Relaxed structures: Mn2ZnC

Films of Mn2ZnC with (10-10) faces were cut to different thicknesses. Each has the bulk's composition, and bare surfaces. Indices refer to the conventional cell of the ordered crystal (P63/mmc). The in-plane lattice was held at the bulk's, and all atoms relaxed.

Mn2ZnC (P63/mmc), spin-polarized, relaxed in r2SCAN:
{"group": "P6_3/mmc", "cell": {"a": 2.863, "c": 12.732}, "sites": [["C", "2a", 0, 0, 0], ["Mn", "4f", "1/3", "2/3", 0.5843], ["Zn", "2c", "1/3", "2/3", 0.25]]}

The (10-10) surface of Mn2ZnC (P63/mmc), 4.9 Å film, spin-polarized, relaxed in r2SCAN:
16
Lattice="2.8637 0 0 0 12.7307 0 0 0 17.0579" pbc="T T F"
Zn 0 3.183 5.651
Mn 0 8.156 7.135
Mn 0 10.94 7.135
C 1.432 6.849 7.267
C 1.432 12.247 7.267
Mn 0 0.794 7.681
Zn 1.432 3.183 7.732
Mn 0 5.571 7.681
Zn 0 9.548 9.326
Mn 1.432 7.16 9.377
Mn 1.432 11.937 9.377
C 0 0.484 9.791
C 0 5.881 9.791
Mn 1.432 1.791 9.923
Mn 1.432 4.574 9.923
Zn 1.432 9.548 11.407

The (10-10) surface of Mn2ZnC (P63/mmc), 4.9 Å film, spin-polarized, relaxed in PBEsol:
16
Lattice="2.8114 0 0 0 12.4592 0 0 0 17.0579" pbc="T T F"
Zn 0 3.115 5.641
Mn 0 7.992 7.221
Mn 0 10.696 7.221
C 1.406 6.706 7.308
C 1.406 11.982 7.308
Mn 0 0.753 7.748
Zn 1.406 3.115 7.727
Mn 0 5.476 7.748
Mn 1.406 6.983 9.31
Zn 0 9.344 9.331
Mn 1.406 11.706 9.31
C 0 0.477 9.75
C 0 5.753 9.75
Mn 1.406 1.763 9.837
Mn 1.406 4.467 9.837
Zn 1.406 9.344 11.417

The (10-10) surface of Mn2ZnC (P63/mmc), 7.3 Å film, spin-polarized, relaxed in r2SCAN:
24
Lattice="2.8637 0 0 0 12.7307 0 0 0 19.4927" pbc="T T F"
Mn 0 7.605 6.513
Mn 0 11.491 6.513
Zn 0 3.183 6.688
C 1.432 6.443 7.163
C 1.432 12.653 7.163
Mn 0 0.956 8.007
Mn 0 5.409 8.007
Zn 0 9.548 8.267
Zn 1.432 3.183 8.875
Mn 1.432 7.483 8.996
Mn 1.432 11.613 8.996
C 0 0 9.746
C 0 6.365 9.746
Mn 1.432 1.118 10.497
Mn 1.432 5.247 10.497
Zn 1.432 9.548 10.618
Zn 0 3.183 11.225
Mn 0 7.322 11.486
Mn 0 11.775 11.486
C 1.432 0.078 12.33
C 1.432 6.288 12.33
Zn 0 9.548 12.805
Mn 0 1.24 12.979
Mn 0 5.126 12.979

The (10-10) surface of Mn2ZnC (P63/mmc), 7.3 Å film, spin-polarized, relaxed in PBEsol:
24
Lattice="2.8114 0 0 0 12.4592 0 0 0 19.4927" pbc="T T F"
Zn 0 3.115 6.685
Mn 0 7.396 6.7
Mn 0 11.292 6.7
C 1.406 0.005 7.206
C 1.406 6.225 7.206
Mn 0 0.959 8.062
Mn 0 5.27 8.062
Zn 0 9.344 8.323
Zn 1.406 3.115 8.923
Mn 1.406 7.257 8.958
Mn 1.406 11.432 8.958
C 0 0 9.746
C 0 6.23 9.746
Mn 1.406 1.027 10.535
Mn 1.406 5.202 10.535
Zn 1.406 9.344 10.569
Zn 0 3.115 11.17
Mn 0 7.189 11.43
Mn 0 11.5 11.43
C 1.406 6.235 12.286
C 1.406 12.454 12.286
Mn 0 1.167 12.793
Mn 0 5.063 12.793
Zn 0 9.344 12.807

The (10-10) surface of Mn2ZnC (P63/mmc), 9.7 Å film, spin-polarized, relaxed in r2SCAN:
32
Lattice="2.8637 0 0 0 12.7307 0 0 0 21.9274" pbc="T T F"
Mn 0 7.536 6.478
Mn 0 11.56 6.478
Zn 0 3.183 6.744
C 1.432 6.377 7.133
C 1.432 12.719 7.133
Mn 0 0.977 8.016
Mn 0 5.388 8.016
Zn 0 9.548 8.218
Mn 1.432 7.472 8.919
Mn 1.432 11.624 8.919
Zn 1.432 3.183 8.965
C 0 6.379 9.712
C 0 12.717 9.712
Mn 1.432 1.068 10.526
Mn 1.432 5.298 10.526
Zn 1.432 9.548 10.601
Zn 0 3.183 11.327
Mn 0 7.433 11.401
Mn 0 11.663 11.401
C 1.432 0.014 12.215
C 1.432 6.351 12.215
Mn 0 1.107 13.008
Mn 0 5.259 13.008
Zn 0 9.548 12.963
Zn 1.432 3.183 13.709
Mn 1.432 7.342 13.911
Mn 1.432 11.754 13.911
C 0 0.011 14.794
C 0 6.354 14.794
Zn 1.432 9.548 15.184
Mn 1.432 1.171 15.45
Mn 1.432 5.195 15.45

The (10-10) surface of Mn2ZnC (P63/mmc), 9.7 Å film, spin-polarized, relaxed in PBEsol:
32
Lattice="2.8114 0 0 0 12.4592 0 0 0 21.9274" pbc="T T F"
Mn 0 7.416 6.701
Mn 0 11.273 6.701
Zn 0 3.115 6.797
C 1.406 6.233 7.185
C 1.406 12.455 7.185
Mn 0 0.925 8.054
Mn 0 5.304 8.054
Zn 0 9.344 8.369
Mn 1.406 7.228 8.949
Mn 1.406 11.461 8.949
Zn 1.406 3.115 8.995
C 0 0.029 9.74
C 0 6.201 9.74
Mn 1.406 1.052 10.559
Mn 1.406 5.177 10.559
Zn 1.406 9.344 10.598
Zn 0 3.115 11.329
Mn 0 7.282 11.368
Mn 0 11.407 11.368
C 1.406 6.259 12.187
C 1.406 12.43 12.187
Zn 0 9.344 12.932
Mn 0 0.998 12.978
Mn 0 5.231 12.978
Zn 1.406 3.115 13.559
Mn 1.406 7.155 13.874
Mn 1.406 11.534 13.874
C 0 0.004 14.743
C 0 6.226 14.743
Zn 1.406 9.344 15.131
Mn 1.406 1.186 15.227
Mn 1.406 5.043 15.227

The (10-10) surface of Mn2ZnC (P63/mmc), 12.2 Å film, spin-polarized, relaxed in r2SCAN:
40
Lattice="2.8637 0 0 0 12.7307 0 0 0 24.3622" pbc="T T F"
Mn 0 7.538 6.44
Mn 0 11.558 6.44
Zn 0 3.183 6.721
C 1.432 6.385 7.113
C 1.432 12.711 7.113
Mn 0 0.978 7.99
Mn 0 5.387 7.99
Zn 0 9.548 8.175
Mn 1.432 7.478 8.898
Mn 1.432 11.618 8.898
Zn 1.432 3.183 8.952
C 0 6.38 9.693
C 0 12.716 9.693
Mn 1.432 1.071 10.504
Mn 1.432 5.294 10.504
Zn 1.432 9.548 10.603
Zn 0 3.183 11.356
Mn 0 7.432 11.367
Mn 0 11.664 11.367
C 1.432 0 12.181
C 1.432 6.365 12.181
Mn 0 1.067 12.996
Mn 0 5.299 12.996
Zn 0 9.548 13.006
Zn 1.432 3.183 13.76
Mn 1.432 7.437 13.858
Mn 1.432 11.659 13.858
C 0 0.015 14.669
C 0 6.351 14.669
Zn 1.432 9.548 15.41
Mn 1.432 1.112 15.465
Mn 1.432 5.253 15.465
Zn 0 3.183 16.187
Mn 0 7.343 16.372
Mn 0 11.753 16.372
C 1.432 0.02 17.249
C 1.432 6.346 17.249
Zn 0 9.548 17.641
Mn 0 1.172 17.922
Mn 0 5.193 17.922

The (10-10) surface of Mn2ZnC (P63/mmc), 12.2 Å film, spin-polarized, relaxed in PBEsol:
40
Lattice="2.8114 0 0 0 12.4592 0 0 0 24.3622" pbc="T T F"
Mn 0 7.44 6.704
Mn 0 11.249 6.704
Zn 0 3.115 6.8
C 1.406 6.256 7.187
C 1.406 12.433 7.187
Mn 0 0.919 8.045
Mn 0 5.311 8.045
Zn 0 9.344 8.391
Zn 1.406 3.115 9
Mn 1.406 7.232 8.958
Mn 1.406 11.457 8.958
C 0 0.032 9.736
C 0 6.198 9.736
Mn 1.406 1.054 10.555
Mn 1.406 5.176 10.555
Zn 1.406 9.344 10.626
Zn 0 3.115 11.369
Mn 0 7.267 11.368
Mn 0 11.422 11.368
C 1.406 0 12.181
C 1.406 6.23 12.181
Mn 0 1.038 12.994
Mn 0 5.192 12.994
Zn 0 9.344 12.993
Zn 1.406 3.115 13.736
Mn 1.406 7.284 13.807
Mn 1.406 11.405 13.807
C 0 6.261 14.627
C 0 12.428 14.627
Mn 1.406 1.003 15.404
Mn 1.406 5.227 15.404
Zn 1.406 9.344 15.362
Zn 0 3.115 15.972
Mn 0 7.148 16.318
Mn 0 11.54 16.318
C 1.406 0.026 17.175
C 1.406 6.203 17.175
Zn 0 9.344 17.562
Mn 0 1.211 17.658
Mn 0 5.019 17.658
